Relaxed surfaces of BeMg11SnSi11As24 (P1)

Miller indices refer to the conventional cell with roughly a = 10.7 Å, b = 10.7 Å, c = 10.7 Å, alpha = 110.1°, beta = 104.7°, gamma = 78.8°. A slab's termination, or an adsorbate's site, needn't be the most stable one. Unless it was free, the lattice is the bulk crystal's, which may come from another functional.

A (1-12) slab (72 As, 3 Be, 33 Mg, 33 Si and 3 Sn atoms), relaxed in r2SCAN with the first 48 atoms held:
144
Lattice="16.5992 0 0 -4.1544 16.2827 0 0 0 25.1095" pbc="T T F"
As 12.632 14.946 11.304
As 4.276 4.063 11.392
As 0.159 9.462 11.368
As 4.23 14.992 11.41
Mg 2.111 2.618 11.534
Si 14.476 2.67 11.541
Mg 6.176 8.079 11.523
Si 2.138 8.199 11.473
Mg 14.475 8.194 11.546
As 4.042 9.617 11.47
Mg 2.076 13.538 11.523
Si -2.054 13.577 11.538
Si 6.108 13.578 11.51
Si 6.212 2.723 11.558
Mg 10.401 2.741 11.563
As -0.139 3.894 11.557
As 12.609 4.163 11.613
Si 10.434 8.072 11.623
As 8.45 9.324 11.607
Mg 10.379 13.662 11.56
As 8.079 14.888 11.644
As 8.154 4.066 11.674
As 12.268 9.56 11.678
As -0.129 14.922 11.79
As 14.359 1.275 13.441
As 6.069 12.197 13.412
As 6.056 1.381 13.499
As 10.444 6.624 13.507
As 2.065 6.951 13.456
Si 4.138 10.871 13.515
As -2.235 12.239 13.471
Mg 8.261 0.021 13.633
Sn -0.043 5.414 13.642
Si 8.386 5.401 13.606
Be 12.435 5.419 13.63
Mg 4.192 5.459 13.597
Mg -0.041 10.825 13.577
Si 12.425 10.892 13.616
Si 8.253 16.238 13.584
Mg -4.139 16.255 13.576
As 14.317 6.781 13.729
Mg 8.301 10.851 13.697
As 2.164 12.174 13.733
Si 0.002 16.279 13.731
As 2.23 1.338 13.806
As 10.503 1.33 13.752
As 6.46 6.772 13.773
As 10.502 12.253 13.756
As 0.138 4.163 6.897
As 8.466 4.216 6.933
As 8.371 15.02 6.898
As 12.591 9.585 6.958
As 0.166 14.994 7.028
As 8.08 9.437 7.215
As 12.189 15.203 7.322
As 3.9 4.274 7.386
As -0.248 9.713 7.409
As 4.319 9.925 7.384
As 3.874 15.186 7.408
As 12.222 4.291 7.543
Mg 14.549 3.007 7.7
Mg 6.252 3.054 7.693
Mg 10.443 8.29 7.662
Mg -2.091 13.907 7.721
Mg 6.153 13.868 7.667
Si 1.884 3.137 7.814
Si 10.175 14.077 7.792
Si 10.18 3.173 7.889
Mg 2.14 8.615 7.855
Si 6.041 8.576 7.899
Si 14.339 8.57 7.888
Si 1.928 13.959 7.907
As 1.997 1.294 9.212
As 6.125 6.69 9.235
As 10.279 1.337 9.292
Mg 0.062 5.297 9.316
As 14.457 6.741 9.317
Mg 12.53 10.791 9.339
As 2.116 12.087 9.298
As 10.376 12.318 9.259
Mg 8.307 16.144 9.317
Si -0.002 0.028 9.382
Mg 8.379 5.335 9.36
Si 4.14 5.405 9.432
Si 0.063 10.846 9.445
Sn 8.232 10.811 9.442
Mg 0.079 16.158 9.432
Si 8.295 0.033 9.45
Be 4.125 10.843 9.509
As 14.607 1.3 9.622
As 6.36 1.373 9.645
Si 12.488 5.427 9.583
As 2.208 6.743 9.626
As 5.997 12.193 9.614
As 10.55 6.743 9.71
As -1.87 12.197 9.65
As 4.335 9.472 15.393
As 8.45 4.002 15.496
As 12.526 9.558 15.543
As 8.424 14.914 15.523
As 12.389 4.131 15.586
Si 10.445 2.743 15.664
Si 6.26 8.142 15.693
Si 14.403 8.14 15.678
Si 2.074 13.504 15.714
Si 10.361 13.573 15.717
As 0.169 14.957 15.673
Mg 14.544 2.55 15.771
Si 2.131 2.663 15.776
Mg 6.184 2.688 15.786
As 0.142 3.912 15.751
Mg 10.462 7.999 15.777
Mg 2.133 8.144 15.797
As -0.181 9.409 15.824
Mg 6.313 13.391 15.777
Mg -1.983 13.47 15.826
As 4.072 14.736 15.782
As 12.372 14.831 15.842
As 4.007 4.118 15.876
As 8.241 9.429 15.937
Be 4.211 0.299 17.198
Si 12.256 5.843 17.201
Si -0.028 0.366 17.265
Si 3.914 5.942 17.295
Si -0.254 11.23 17.269
Si 8.097 11.279 17.332
Sn 8.051 0.43 17.423
Mg 8.294 5.744 17.398
Mg 4.158 11.091 17.394
Mg 12.577 0.34 17.477
Mg 0.007 5.815 17.475
Mg 12.43 11.236 17.485
As 2.138 1.293 17.692
As 5.962 7.021 17.735
As 14.232 6.995 17.718
As 1.805 12.291 17.71
As 10.307 1.764 17.806
As 10.086 12.46 17.771
As 5.875 1.467 18.143
As 14.851 1.451 18.195
As 10.529 6.821 18.195
As 2.196 7.015 18.213
As -1.93 12.31 18.244
As 6.324 12.281 18.216

A (22-1) slab (72 As, 3 Be, 33 Mg, 33 Si and 3 Sn atoms), relaxed in r2SCAN with the first 48 atoms held:
144
Lattice="13.6632 0 0 5.3956 19.7533 0 0 0 25.1489" pbc="T T F"
As 11.054 5.703 11.31
As 7.762 18.785 11.348
As 4.284 5.567 11.402
As 6.013 12.244 11.382
As 12.911 12.441 11.388
As 14.422 18.916 11.422
Si 4.383 3.201 11.534
Si 11.158 3.342 11.485
Mg 1.846 6.52 11.531
Mg 8.626 6.632 11.489
Sn 12.967 9.862 11.485
Mg 10.418 13.141 11.489
Mg 17.253 13.215 11.542
Si 7.878 16.437 11.506
Si 14.665 16.53 11.519
Be 12.238 19.746 11.514
Si 6.124 9.899 11.615
As 10.112 15.704 11.611
Mg 19.018 19.748 11.571
As 6.617 2.357 11.687
As 13.394 2.594 11.653
As 15.456 9.108 11.679
As 8.369 9.214 11.688
As 16.916 15.816 11.713
As 3.141 2.547 13.434
As 10.022 2.657 13.437
As 6.719 15.735 13.445
As 13.548 15.808 13.449
As 11.215 18.841 13.397
Si 11.297 16.482 13.489
Mg 10.281 0.054 13.555
Si 0.897 3.276 13.59
Si 7.76 3.321 13.554
Mg 11.979 6.515 13.61
Mg 5.223 6.62 13.606
As 11.632 9.078 13.594
Mg 6.999 13.137 13.628
Mg 13.911 13.235 13.638
Si 18.146 16.461 13.626
Mg 8.767 19.719 13.554
As 14.43 5.624 13.733
As 7.647 5.69 13.695
As 5.091 9.237 13.674
Si 2.797 9.856 13.663
Si 9.437 9.898 13.667
As 9.449 12.253 13.731
As 16.306 12.205 13.758
As 18.081 18.812 13.839
As 6.757 2.45 6.945
As 13.755 2.665 6.851
As 8.524 8.953 6.872
As 17.313 15.653 6.883
As 10.628 15.446 6.981
As 15.188 9.216 7.106
As 10.9 6.024 7.295
As 8.077 19.122 7.344
As 4.063 6.229 7.412
As 5.95 12.647 7.363
As 14.553 19.351 7.389
As 12.832 12.302 7.512
Mg 11.403 3.447 7.614
Sn 0.266 0.342 7.717
Mg 4.513 3.569 7.718
Mg 6.31 10.024 7.712
Mg 8.333 16.489 7.687
Mg 15.082 16.76 7.673
Si 8.791 6.95 7.79
Si 3.859 13.639 7.794
Si 7.037 0.468 7.91
Si 15.596 7.15 7.901
Si 10.756 13.412 7.891
Be 13.264 10.022 7.965
As 14.26 5.847 9.242
As 9.237 12.313 9.244
Mg 14.538 3.236 9.348
As 7.416 5.778 9.253
Si 12.005 6.571 9.302
As 11.893 8.932 9.31
Mg 9.413 9.707 9.281
As 16.153 12.491 9.264
Mg 7.673 3.151 9.38
Mg 2.721 9.887 9.364
Si 7.006 13.135 9.412
Si 13.904 13.217 9.41
Mg 18.079 16.296 9.375
Mg 11.321 16.404 9.364
As 17.747 18.894 9.407
Si 10.147 0.011 9.483
Si 5.191 6.588 9.453
As 11.199 19.064 9.548
Si 8.902 19.708 9.47
As 3.309 2.315 9.64
As 10.157 2.369 9.599
As 6.895 15.489 9.59
As 13.771 15.584 9.553
As 5.117 8.926 9.732
As 10.318 15.558 15.429
As 13.563 2.344 15.498
As 6.754 2.565 15.516
As 15.301 8.928 15.486
As 8.287 9.039 15.525
As 17.193 15.445 15.518
Si 15.417 6.583 15.688
Si 8.539 6.662 15.689
Be 6.111 9.836 15.669
Si 3.658 13.087 15.708
Si 10.45 13.199 15.658
Sn 12.258 19.734 15.655
Si 0.04 -0.002 15.754
Mg 4.242 3.19 15.761
Mg 11.12 3.233 15.778
Mg 12.862 9.788 15.812
Mg 7.856 16.331 15.766
Mg 14.737 16.321 15.787
As 4 5.816 15.874
As 10.784 5.868 15.908
As 5.896 12.208 15.864
As 12.693 12.417 15.851
As 14.741 18.944 15.892
As 7.668 18.965 15.868
Si 5.437 7.077 17.179
Si 7.258 13.505 17.248
Si 3.622 0.389 17.342
Si 10.612 0.448 17.349
Si 12.217 7.038 17.304
Mg 3.009 10.11 17.312
Si 14.087 13.603 17.277
Mg 1.155 3.482 17.444
Mg 9.709 10.063 17.431
Mg 8.097 3.57 17.451
Mg 4.762 16.638 17.452
Mg 11.507 16.556 17.48
As 7.514 6.146 17.734
As 14.34 6.096 17.729
As 9.412 12.693 17.71
As 16.208 12.68 17.747
As 5.379 9.226 17.799
As 18.109 19.269 17.833
As 11.049 19.141 17.898
As 3.43 2.439 18.189
As 10.343 2.48 18.217
As 11.982 9.049 18.217
As 7.007 15.525 18.151
As 13.832 15.611 18.197

A (100) slab (24 As, 1 Be, 11 Mg, 11 Si and 1 Sn atoms), relaxed in r2SCAN with the first 21 atoms held:
48
Lattice="10.7387 0 0 3.6672 10.1046 0 0 0 24.6724" pbc="T T F"
Si 3.684 4.976 10.398
Si 9.539 1.578 10.489
Si 8.543 8.369 10.505
As 3.502 2.666 10.873
As 8.328 6.048 10.884
As 12.951 9.387 11.126
Mg 5.84 1.858 11.734
Mg 10.671 5.255 11.665
Mg 4.654 8.646 11.723
As 4.467 6.116 12.302
As 10.29 2.763 12.372
As 9.41 9.44 12.462
Mg 2.021 2.205 12.975
Mg 6.892 5.544 12.985
Be 11.667 8.916 13.013
As 11.703 6.665 13.598
As 6.778 3.089 13.831
As 5.637 9.855 13.802
Si 3.104 5.869 14.204
Si 8.968 2.34 14.268
Si 7.878 9.235 14.288
As 3.478 1.601 6.993
As 13.67 9.465 7.507
Mg 3.038 3.992 7.762
Mg 5.701 0.951 8.162
Mg 4.933 7.997 8.245
As 10.916 1.512 8.538
As 5.184 5.39 8.552
As 9.965 8.542 8.6
Si 2.571 1.269 9.087
Si 12.296 8.315 9.155
As 12.398 5.787 9.409
Si 7.149 4.671 9.53
As 7.446 2.408 9.598
As 6.447 9.18 9.909
As 9.001 0.008 14.764
As 7.848 7.008 14.907
As 3.204 3.568 15.103
Si 5.451 2.75 15.657
Si 4.091 9.432 15.689
Sn 10.201 6.244 15.85
Mg 2.285 1.188 16.137
As 3.721 7.114 16.141
As 4.885 0.45 16.218
Mg 10.771 9.097 16.234
As 9.364 3.583 16.357
Mg 6.044 5.996 16.437
As 6.987 3.672 17.3

A (010) slab (48 As, 2 Be, 22 Mg, 22 Si and 2 Sn atoms), relaxed in r2SCAN with the first 55 atoms held:
96
Lattice="10.7387 0 0 -2.7538 10.391 0 0 0 34.1123" pbc="T T F"
Mg 2.68 6.164 11.464
As 8.031 2.781 11.718
Mg 6.471 4.896 11.813
As 1.057 1.844 12.099
Si -0.534 3.593 12.332
As 4.829 0.561 12.666
Si 3.298 2.398 12.659
As 5.616 9.63 12.874
Be 7.086 1.168 13.124
As -0.923 8.397 13.221
Mg -2.681 10.309 13.541
As 2.689 7.313 13.81
Si 1.209 9.131 13.956
As 6.284 6.046 14.13
Si 4.897 7.923 14.362
As -0.69 4.359 14.542
As 3.161 3.313 14.798
Mg 8.726 6.609 14.797
Mg 1.628 5.362 15.18
As 7.122 2.009 15.291
Sn 5.5 4.047 15.609
As -0.114 0.784 15.986
Si 9.262 2.703 16.012
As 0.993 9.776 16.218
Mg 2.312 1.529 16.476
As 4.981 8.655 16.607
Mg 6.09 0.252 16.915
As 8.627 7.632 17.197
Si 7.088 9.416 17.338
As 1.411 6.222 17.632
Si 0.113 8.191 17.737
As 5.317 4.804 18.106
As 9.265 3.645 18.187
Mg 3.849 6.951 18.214
Mg 7.691 5.674 18.649
As 2.198 2.653 18.817
Si 0.637 4.412 18.943
As 5.71 1.241 19.309
Si 4.388 3.174 19.511
As 6.907 10.154 19.579
Mg 8.18 1.904 19.793
As 0.13 9.091 19.922
Mg 1.259 0.712 20.282
As 3.771 8.125 20.562
Si 2.204 9.899 20.704
As 7.27 6.588 21.053
Si 6.02 8.594 21.107
As 0.438 5.171 21.168
Mg -0.988 7.329 21.501
As 4.364 3.946 21.755
Mg 2.803 6.062 21.85
As 8.128 3.009 22.136
Si 6.538 4.759 22.369
As 1.162 1.727 22.704
Si -0.37 3.564 22.696
As 1.684 6.454 7.049
As 5.227 5.163 7.553
Mg 1.329 3.978 7.849
As 2.845 1.968 7.897
Si -0.343 7.293 7.919
Si 3.669 6.709 8.223
Mg 7.745 5.949 8.25
As 6.275 1.755 8.439
As 9.606 4.093 8.812
Si 4.509 3.249 8.887
As 9.484 0.102 9.08
Si 8.322 2.104 9.536
Mg 1.223 0.837 9.623
As -0.024 8.931 9.555
As 3.756 8.184 9.964
Mg 2.231 10.371 9.961
As 7.379 7.046 10.567
Si 5.941 8.906 10.611
As -0.016 5.323 10.788
As 4.13 4.023 11.144
Si -1.125 7.509 11.05
As 4.694 0.438 22.845
Be 3.378 2.344 23.093
As 6.206 9.546 23.299
Mg 7.122 1.033 23.473
As -0.856 8.536 23.9
Si -2.399 10.316 24.137
As 2.463 7.099 24.22
Si 1.41 9.174 24.422
Mg 4.917 7.622 24.469
As 6.336 5.441 24.659
Mg 8.779 6.389 24.82
As -0.474 4.351 24.935
As 3.148 3.273 25.254
Si 5.37 3.469 25.489
Mg 9.32 2.137 25.938
As 6.541 1.597 26.059
Sn 1.714 5.392 26.173
Mg 2.505 1.001 26.344
As 0.055 0.139 26.425
As 2.099 10.174 26.538

A (110) slab (48 As, 2 Be, 22 Mg, 22 Si and 2 Sn atoms), relaxed in r2SCAN with the first 39 atoms held:
96
Lattice="10.7387 0 0 0.9134 13.6327 0 0 0 29.1532" pbc="T T F"
Si 4.211 8.215 11.6
Si 3.78 1.365 11.651
As 5.018 10.428 11.75
As 4.661 3.556 11.79
Si 10.756 2.487 12.283
Si 11.118 9.264 12.259
As 0.8 4.673 12.664
As 1.112 11.471 12.715
Mg 7.004 3.629 12.9
Mg 7.384 10.529 12.867
As 8.036 6.014 13.095
Mg 3.225 4.817 13.544
As 8.351 12.874 13.514
Mg 3.593 11.643 13.564
As 4.074 7.259 13.722
As 3.797 0.365 13.793
Si 10.176 5.953 14.094
Si 10.6 12.789 14.228
As 10.574 1.338 14.343
As 10.962 8.156 14.318
Sn 6.413 7.159 14.81
Si 5.872 0.336 14.916
As 6.623 2.536 15.248
As 7.198 9.601 15.281
Mg 2.173 1.462 15.518
Mg 2.542 8.365 15.489
As 3.111 3.854 15.955
As 3.603 10.694 15.998
Mg 9.093 2.628 16.065
Mg 9.639 9.49 16.147
As 10.178 4.989 16.259
As 10.729 11.861 16.397
Si 5.301 3.695 16.808
Si 5.81 10.7 16.821
As 6.23 5.833 17.058
As 6.53 12.951 17.07
Si 1.551 4.952 17.335
Si 2.122 11.817 17.435
As 2.324 7.141 17.781
Sn 9.82 0.032 7.137
As 9.883 2.69 7.415
As 10.038 9.177 7.467
Si 10.259 6.849 7.628
As 6.489 3.965 8.187
As 6.791 10.559 8.157
As 3.119 11.737 8.347
As 3.004 4.682 8.419
Mg 7.415 8.042 8.532
Mg 4.644 2.241 8.552
Mg 1.703 9.631 8.571
Mg 1.303 2.769 8.787
Si 8.621 3.643 9.149
Si 8.925 10.478 9.147
As 9.888 12.594 9.423
As 9.213 5.962 9.564
Si 5.073 11.464 9.574
Si 4.933 4.795 9.763
As 4.977 0.108 10.05
Mg 1.205 5.756 10.21
As 5.739 6.972 10.298
Mg 1.62 12.531 10.312
As 1.964 8.212 10.785
As 1.538 1.321 10.934
Mg 7.436 0.248 11.003
Be 7.994 7.1 11.137
As 8.947 9.249 11.246
As 8.653 2.531 11.252
Mg 8.587 5.935 18.019
Mg 8.959 12.831 17.992
As 2.043 0.356 18.079
As 9.097 1.561 18.313
As 9.495 8.353 18.325
Be 4.366 0.405 18.71
Mg 4.771 7.174 18.774
As 5.322 2.511 18.894
As 5.865 9.541 18.92
Si 0.406 1.591 19.436
Si 0.841 8.353 19.35
As 1.462 3.789 19.463
As 1.929 10.553 19.484
Si 7.552 2.504 19.765
Si 8.041 9.389 19.797
Mg 4.407 11.265 20.11
Mg 3.969 4.199 20.277
As 8.344 4.643 20.353
As 8.874 11.506 20.36
Mg 11.274 12.249 20.804
Mg 10.743 5.365 20.852
As 5.272 13.508 21.027
Si 6.974 6.275 21.118
Si 7.481 13.145 21.055
As 4.767 6.434 21.367
As 10.901 7.806 21.636
As 10.452 1.033 21.692
As 7.928 1.319 21.812
As 8.377 8.116 21.804
